Relaxed structures from a DFT study of Al(N(CH3)2)2Br adsorbed on Al/Sc-terminated Al3Sc(111)

They can include metastable forms and reference structures, such as a clean host or a free molecule. Learned potentials proposed many of the starting structures, and made any amorphous part.

A slab (Al49BrC4H12N2Sc16), relaxed in rev-vdW-DF2 with the first 32 atoms held:
84
Lattice="11.5808 0 0 -5.7904 10.0292 0 0 0 25" pbc="T T F"
Sc 0 0 6
Al 2.895 0 6
Sc 5.79 0 6
Al 8.686 0 6
Al -1.448 2.507 6
Al 1.448 2.507 6
Al 4.343 2.507 6
Al 7.238 2.507 6
Sc -2.895 5.015 6
Al 0 5.015 6
Sc 2.895 5.015 6
Al 5.79 5.015 6
Al -4.343 7.522 6
Al -1.448 7.522 6
Al 1.448 7.522 6
Al 4.343 7.522 6
Al 1.448 0.836 8.364
Al 4.343 0.836 8.364
Al 7.238 0.836 8.364
Al 10.133 0.836 8.364
Sc 0 3.343 8.364
Al 2.895 3.343 8.364
Sc 5.79 3.343 8.364
Al 8.686 3.343 8.364
Al -1.448 5.85 8.364
Al 1.448 5.85 8.364
Al 4.343 5.85 8.364
Al 7.238 5.85 8.364
Sc -2.895 8.358 8.364
Al 0 8.358 8.364
Sc 2.895 8.358 8.364
Al 5.79 8.358 8.364
Sc 2.891 1.678 10.714
Al 5.777 1.71 10.745
Sc 0.002 6.697 10.713
Sc 5.789 6.691 10.721
Al -1.487 9.178 10.744
Al 1.468 9.189 10.733
Al 4.323 9.193 10.749
Al 0.002 1.705 10.755
Sc 8.663 1.685 10.785
Al -1.45 4.171 10.822
Al 1.427 4.168 10.761
Al 4.376 4.163 10.76
Al 7.234 4.189 10.791
Al -2.892 6.703 10.781
Al 2.898 6.736 10.773
Al -4.317 9.184 10.757
Sc 2.925 5.013 13.045
Sc 0.005 10.02 13.001
Sc 0.001 0.014 13.059
Al 0.085 4.995 13.138
Al 2.901 9.958 13.13
Al 4.363 2.49 13.198
Al 5.803 4.965 13.156
Al -4.319 7.61 13.172
Al -1.454 7.605 13.158
Al -2.897 10.026 13.242
Al -1.404 2.546 13.258
Al 1.448 2.52 13.252
Sc -2.853 5.069 13.278
Al 1.478 7.529 13.254
Al 4.351 7.528 13.277
Al 7.147 2.491 13.619
Al 9.049 3.302 15.612
N -2.678 5.201 15.646
N 7.366 2.343 15.698
H 8.436 0.489 15.784
H -0.541 5.278 15.819
H 6.656 0.342 15.936
H 6.818 5.62 15.861
H -1.366 6.858 15.929
H 5.918 3.886 15.983
C 7.535 0.96 16.204
C -1.437 5.788 16.204
H -3.685 6.991 16.175
C 7.781 5.899 16.305
H 5.348 2.251 16.358
C 6.218 2.929 16.426
H 7.639 0.961 17.302
Br -1.122 2.499 17.277
H -1.422 5.708 17.307
H 7.752 5.69 17.393
H 6.462 3.079 17.492

A slab (Al49BrC4H12N2Sc16), relaxed in rev-vdW-DF2 with the first 32 atoms held:
84
Lattice="11.5808 0 0 -5.7904 10.0292 0 0 0 25" pbc="T T F"
Sc 0 0 6
Al 2.895 0 6
Sc 5.79 0 6
Al 8.686 0 6
Al -1.448 2.507 6
Al 1.448 2.507 6
Al 4.343 2.507 6
Al 7.238 2.507 6
Sc -2.895 5.015 6
Al 0 5.015 6
Sc 2.895 5.015 6
Al 5.79 5.015 6
Al -4.343 7.522 6
Al -1.448 7.522 6
Al 1.448 7.522 6
Al 4.343 7.522 6
Al 1.448 0.836 8.364
Al 4.343 0.836 8.364
Al 7.238 0.836 8.364
Al 10.133 0.836 8.364
Sc 0 3.343 8.364
Al 2.895 3.343 8.364
Sc 5.79 3.343 8.364
Al 8.686 3.343 8.364
Al -1.448 5.85 8.364
Al 1.448 5.85 8.364
Al 4.343 5.85 8.364
Al 7.238 5.85 8.364
Sc -2.895 8.358 8.364
Al 0 8.358 8.364
Sc 2.895 8.358 8.364
Al 5.79 8.358 8.364
Sc 2.895 1.667 10.714
Al 5.788 1.714 10.743
Sc 8.682 1.672 10.718
Sc 5.788 6.681 10.719
Al -1.476 9.177 10.737
Al 1.472 9.189 10.738
Al -0.01 1.692 10.759
Al -1.43 4.163 10.754
Al 1.427 4.183 10.826
Al 4.344 4.17 10.774
Al 7.203 4.159 10.764
Al -2.894 6.705 10.752
Sc 0.014 6.703 10.787
Al 2.899 6.684 10.788
Al -4.313 9.166 10.767
Al 4.302 9.169 10.763
Sc -0.017 10.026 13.002
Sc 5.768 9.999 13.045
Al 1.377 2.43 13.144
Al 4.422 2.478 13.143
Sc -2.89 5.004 13.058
Al -1.522 7.542 13.14
Al 5.841 4.948 13.174
Al 4.295 7.527 13.161
Al -2.92 9.996 13.246
Al 2.857 10.016 13.194
Al -1.438 2.506 13.251
Al 7.235 2.5 13.263
Sc 2.915 4.947 13.271
Al -0.003 4.957 13.259
Al 7.238 7.518 13.272
Al 1.481 7.601 13.598
N 2.939 4.73 15.637
Al 1.224 5.559 15.604
N 1.244 7.496 15.681
H 1.924 2.847 15.814
H -0.897 7.515 15.779
H 3.704 2.758 15.916
H 4.358 6.314 15.858
H -0.119 9.124 15.924
H 3.31 7.956 15.968
C 2.819 3.361 16.195
H 4.99 4.691 16.176
C -0.031 8.053 16.193
C 4.106 5.344 16.302
H 2.193 9.281 16.336
C 2.332 8.188 16.407
H 2.746 3.389 17.298
Br -0.172 4.756 17.282
H -0.075 7.965 17.292
H 3.936 5.476 17.389
H 2.334 7.905 17.474

A slab (Al49BrC4H12N2Sc16), relaxed in rev-vdW-DF2 with the first 32 atoms held:
84
Lattice="11.5808 0 0 -5.7904 10.0292 0 0 0 25" pbc="T T F"
Sc 0 0 6
Al 2.895 0 6
Sc 5.79 0 6
Al 8.686 0 6
Al -1.448 2.507 6
Al 1.448 2.507 6
Al 4.343 2.507 6
Al 7.238 2.507 6
Sc -2.895 5.015 6
Al 0 5.015 6
Sc 2.895 5.015 6
Al 5.79 5.015 6
Al -4.343 7.522 6
Al -1.448 7.522 6
Al 1.448 7.522 6
Al 4.343 7.522 6
Al 1.448 0.836 8.364
Al 4.343 0.836 8.364
Al 7.238 0.836 8.364
Al 10.133 0.836 8.364
Sc 0 3.343 8.364
Al 2.895 3.343 8.364
Sc 5.79 3.343 8.364
Al 8.686 3.343 8.364
Al -1.448 5.85 8.364
Al 1.448 5.85 8.364
Al 4.343 5.85 8.364
Al 7.238 5.85 8.364
Sc -2.895 8.358 8.364
Al 0 8.358 8.364
Sc 2.895 8.358 8.364
Al 5.79 8.358 8.364
Sc 8.69 1.678 10.73
Al -1.43 4.184 10.739
Al 1.424 4.185 10.731
Sc -0.007 6.694 10.711
Al 2.894 6.733 10.747
Sc 5.788 6.685 10.72
Al -0.004 1.699 10.792
Sc 2.874 1.688 10.79
Al 5.785 1.706 10.767
Al 4.368 4.161 10.753
Al 7.214 4.163 10.773
Al -2.902 6.728 10.775
Al -4.346 9.195 10.773
Al -1.489 9.184 10.768
Al 1.465 9.185 10.759
Al 4.323 9.178 10.761
Sc 2.908 5.024 13.009
Al -1.42 2.495 13.146
Sc -2.876 4.995 13.069
Al 0.025 4.967 13.12
Sc -0.011 10.025 13.06
Al 4.418 2.573 13.224
Al -4.289 7.484 13.199
Al 1.455 7.531 13.244
Al 4.281 7.497 13.18
Al -2.906 9.939 13.182
Al 2.838 9.969 13.173
Sc 5.767 9.993 13.161
Al 7.233 2.508 13.255
Al 5.806 5.004 13.265
Al -1.447 7.511 13.27
Al 1.555 2.523 13.599
Al -0.424 1.933 15.569
N 1.408 2.576 15.681
H 8.679 4.257 15.838
H 0.896 4.65 15.785
H 2.361 0.68 15.944
Br 5.55 9.612 16.001
H 2.606 4.279 16.139
H 3.41 2.1 16.218
H -1.202 4.715 16.174
C 1.565 3.926 16.272
C 2.391 1.696 16.359
H 7.882 2.02 16.539
C -2.036 4.099 16.538
N 9.904 2.701 16.648
C 8.788 1.93 17.178
H 9.041 0.864 17.255
H 2.184 1.64 17.442
H 1.342 3.908 17.353
H -2.358 4.507 17.515
H 8.512 2.291 18.188

A slab (Al49BrC4H12N2Sc16), relaxed in rev-vdW-DF2 with the first 32 atoms held:
84
Lattice="11.5808 0 0 -5.7904 10.0292 0 0 0 25" pbc="T T F"
Sc 0 0 6
Al 2.895 0 6
Sc 5.79 0 6
Al 8.686 0 6
Al -1.448 2.507 6
Al 1.448 2.507 6
Al 4.343 2.507 6
Al 7.238 2.507 6
Sc -2.895 5.015 6
Al 0 5.015 6
Sc 2.895 5.015 6
Al 5.79 5.015 6
Al -4.343 7.522 6
Al -1.448 7.522 6
Al 1.448 7.522 6
Al 4.343 7.522 6
Al 1.448 0.836 8.364
Al 4.343 0.836 8.364
Al 7.238 0.836 8.364
Al 10.133 0.836 8.364
Sc 0 3.343 8.364
Al 2.895 3.343 8.364
Sc 5.79 3.343 8.364
Al 8.686 3.343 8.364
Al -1.448 5.85 8.364
Al 1.448 5.85 8.364
Al 4.343 5.85 8.364
Al 7.238 5.85 8.364
Sc -2.895 8.358 8.364
Al 0 8.358 8.364
Sc 2.895 8.358 8.364
Al 5.79 8.358 8.364
Al 5.785 1.712 10.747
Sc 8.675 1.677 10.705
Al -2.884 6.711 10.745
Sc 0.002 6.68 10.706
Sc 5.803 6.698 10.742
Al -1.455 9.18 10.728
Al 1.484 9.173 10.739
Al 0 1.668 10.795
Sc 2.901 1.654 10.775
Al 1.411 4.15 10.766
Al -1.42 4.158 10.763
Al 4.368 4.166 10.758
Al 7.209 4.175 10.769
Al 2.896 6.714 10.755
Al -4.333 9.188 10.828
Al 4.324 9.194 10.775
Sc 5.805 0.01 13
Sc 2.886 5.006 13.048
Sc -2.902 5.04 13.053
Al 4.259 7.494 13.146
Al -1.465 7.557 13.121
Al 1.378 2.542 13.178
Al -1.467 2.58 13.183
Al 4.432 2.552 13.201
Al 1.453 7.533 13.232
Al -4.34 7.556 13.238
Al 2.832 9.998 13.157
Sc 11.514 0 13.269
Al 7.241 2.528 13.262
Al -0.016 5.009 13.253
Al 5.785 5.008 13.259
Al 2.961 0.082 13.567
Al -4.419 8.925 15.594
N 5.543 9.917 15.659
N -2.8 9.997 15.657
H 4.526 8.034 15.835
H -1.606 8.226 15.824
H 0.307 1.939 15.904
H 2.253 1.962 15.852
H -0.695 9.767 15.928
H 3.478 9.47 15.961
H 10.183 1.58 16.215
C 4.472 9.062 16.224
C -1.638 9.255 16.204
C -0.368 1.194 16.337
C 2.972 1.286 16.329
H 3.968 1.758 16.25
Br 7.28 7.27 17.221
H 4.551 9.008 17.326
H -1.697 9.209 17.305
H -0.168 1.11 17.424
H 2.721 1.183 17.4

A slab (Al49BrC4H12N2Sc16), relaxed in rev-vdW-DF2 with the first 32 atoms held:
84
Lattice="11.5808 0 0 -5.7904 10.0292 0 0 0 25" pbc="T T F"
Sc 0 0 6
Al 2.895 0 6
Sc 5.79 0 6
Al 8.686 0 6
Al -1.448 2.507 6
Al 1.448 2.507 6
Al 4.343 2.507 6
Al 7.238 2.507 6
Sc -2.895 5.015 6
Al 0 5.015 6
Sc 2.895 5.015 6
Al 5.79 5.015 6
Al -4.343 7.522 6
Al -1.448 7.522 6
Al 1.448 7.522 6
Al 4.343 7.522 6
Al 1.448 0.836 8.364
Al 4.343 0.836 8.364
Al 7.238 0.836 8.364
Al 10.133 0.836 8.364
Sc 0 3.343 8.364
Al 2.895 3.343 8.364
Sc 5.79 3.343 8.364
Al 8.686 3.343 8.364
Al -1.448 5.85 8.364
Al 1.448 5.85 8.364
Al 4.343 5.85 8.364
Al 7.238 5.85 8.364
Sc -2.895 8.358 8.364
Al 0 8.358 8.364
Sc 2.895 8.358 8.364
Al 5.79 8.358 8.364
Al 0.007 1.691 10.747
Sc 2.883 1.676 10.702
Sc 8.671 1.661 10.713
Sc 0.004 6.692 10.707
Sc 5.795 6.695 10.709
Al 4.342 9.18 10.74
Al 5.769 1.691 10.767
Al -1.446 4.181 10.817
Al 1.406 4.166 10.774
Al 4.368 4.167 10.762
Al 7.246 4.203 10.761
Al -2.886 6.702 10.821
Al 2.898 6.74 10.776
Al -4.302 9.174 10.777
Al -1.461 9.189 10.811
Al 1.449 9.182 10.767
Sc 2.892 5.028 13.049
Sc 0.024 0.002 13.08
Al -1.399 2.51 13.131
Al 7.201 2.609 13.053
Al 2.973 9.951 13.075
Sc 5.852 0.053 13.184
Al 1.443 2.526 13.236
Al 4.33 2.552 13.195
Al 0.029 5.008 13.211
Al 5.742 4.992 13.156
Al -4.31 7.58 13.234
Al -1.43 7.573 13.239
Al 2.92 0.008 13.258
Sc 8.679 5.008 13.349
Al 1.476 7.545 13.257
Al 4.36 7.522 13.282
Al 8.989 2.895 15.471
H -0.249 0.484 15.681
N 8.49 4.713 15.732
Br 7.058 1.283 15.768
H 6.411 4.243 15.888
H -1.142 5.542 16.003
H 9.644 0.127 16.195
H 0.715 2.704 16.246
H 6.816 5.957 16.176
C 7.155 4.916 16.335
H -2.484 6.665 16.314
C -2.152 5.617 16.43
C 10.539 0.707 16.454
N 10.262 2.122 16.548
C -0.121 2.829 16.973
H -0.301 3.903 17.093
H 10.944 0.317 17.407
H 7.18 4.728 17.427
H -2.103 5.394 17.514
H 0.235 2.435 17.944
